Relaxed point defects in KLaCdTe3 (R3m)

Each is one defect in a periodic cell, named by the atoms that it adds and removes. Nearby atoms may have rearranged, and its site needn't be the most stable one. Unless it was free, the lattice is the bulk crystal's, which may come from another functional.

One interstitial H atom (Cd8HK8La8Te24, charge +1), loosely relaxed in r2SCAN+rVV10:
49
Lattice="-11.6051 4.0201 0 -2.321 -12.0603 0 4.642 -2.6801 11.9713" pbc="T T T"
Te -2.323 -12.055 0.037
Te -11.606 -4.021 0.029
Te -6.959 -4.014 0.027
Te -2.325 -4.023 0.034
Te -9.28 0.001 0.036
La -6.974 -9.377 1.8
La -2.32 -9.361 1.816
La -9.286 -5.355 1.824
La -4.645 -5.353 1.833
La -11.617 -1.349 1.84
La -6.955 -1.33 1.847
La -2.347 -1.34 1.805
La -9.264 2.689 1.816
Te -4.648 -10.709 3.57
Te -11.614 -6.684 3.571
Te -6.971 -6.708 3.586
Te -2.34 -6.694 3.586
Te -9.289 -2.675 3.596
Te -4.634 -2.669 3.579
Te -0.004 -2.653 3.574
Te -6.958 1.363 3.584
H -2.281 -12.151 5.456
Cd -4.909 -10.586 6.342
Cd 0.286 -10.561 6.337
Cd -0.005 -3.052 6.334
Cd -6.932 -6.676 6.387
Cd -2.323 -6.743 6.374
Cd -9.227 -2.691 6.396
Cd -4.647 -2.696 6.368
Cd -6.971 1.342 6.372
Te -2.317 -12.067 7.116
Te -9.231 -8.053 7.442
Te 0.026 -7.995 7.442
Te -2.359 -4.071 7.449
Te -6.94 -4.027 7.436
Te -4.687 -0.03 7.449
Te -4.639 -8.024 7.459
Te 2.36 -4.045 7.454
K 0.017 -13.413 9.701
K -2.306 -9.352 9.708
K 2.34 -9.367 9.749
K -2.344 -1.355 9.701
K -6.967 -9.384 9.763
K -4.662 -5.368 9.777
K 0 -5.358 9.765
K -6.977 -1.367 9.776
Te -4.632 -10.714 11.956
Te -0.007 -10.717 11.957
Te -0.009 -2.669 11.959

One interstitial H atom (Cd8HK8La8Te24, charge -1), loosely relaxed in r2SCAN+rVV10:
49
Lattice="-11.6051 4.0201 0 -2.321 -12.0603 0 4.642 -2.6801 11.9713" pbc="T T T"
Te -2.328 -11.965 0.033
Te -9.318 -8.07 0.04
Te -6.876 -4.074 0.03
Te -9.345 -0.024 0.043
Te -4.691 -0.003 0.037
H -2.299 -6.692 1.098
La -2.304 -9.068 1.724
La -4.358 -5.505 1.715
La -11.857 -1.487 1.716
La -7.002 -1.388 1.831
La -2.321 -1.27 1.85
La -9.354 2.681 1.839
La -6.995 -9.392 1.858
La -9.221 -5.387 1.853
Te -4.572 -10.605 3.544
Te -6.834 -6.674 3.548
Te -11.661 -6.638 3.528
Te -4.632 -2.757 3.522
Te -0.055 -2.771 3.537
Te -9.394 -2.668 3.541
Te -7.02 1.32 3.578
Te -2.309 -6.686 3.892
Cd -4.615 -10.698 6.343
Cd -0.007 -10.709 6.329
Cd -9.293 -2.712 6.344
Cd -4.639 -2.718 6.316
Cd 0.007 -2.689 6.333
Cd -6.948 -6.701 6.352
Cd -6.957 1.339 6.381
Cd -2.301 -6.712 6.621
Te -4.614 -0.02 7.33
Te -2.318 -12.072 7.373
Te -9.286 -8.031 7.371
Te -6.959 -4.023 7.39
Te 2.321 -4.044 7.37
Te -4.682 -8.057 7.48
Te 0.054 -8.081 7.504
Te -2.312 -3.963 7.454
K -0.029 -13.467 9.683
K -6.988 -9.455 9.694
K -2.385 -9.395 9.71
K -4.572 -5.33 9.727
K -0.027 -5.321 9.702
K -6.902 -1.28 9.688
K 2.362 -9.391 9.811
K -2.345 -1.325 9.758
Te -0.155 -10.822 11.864
Te -6.777 -6.802 11.867
Te 2.343 -6.489 11.863
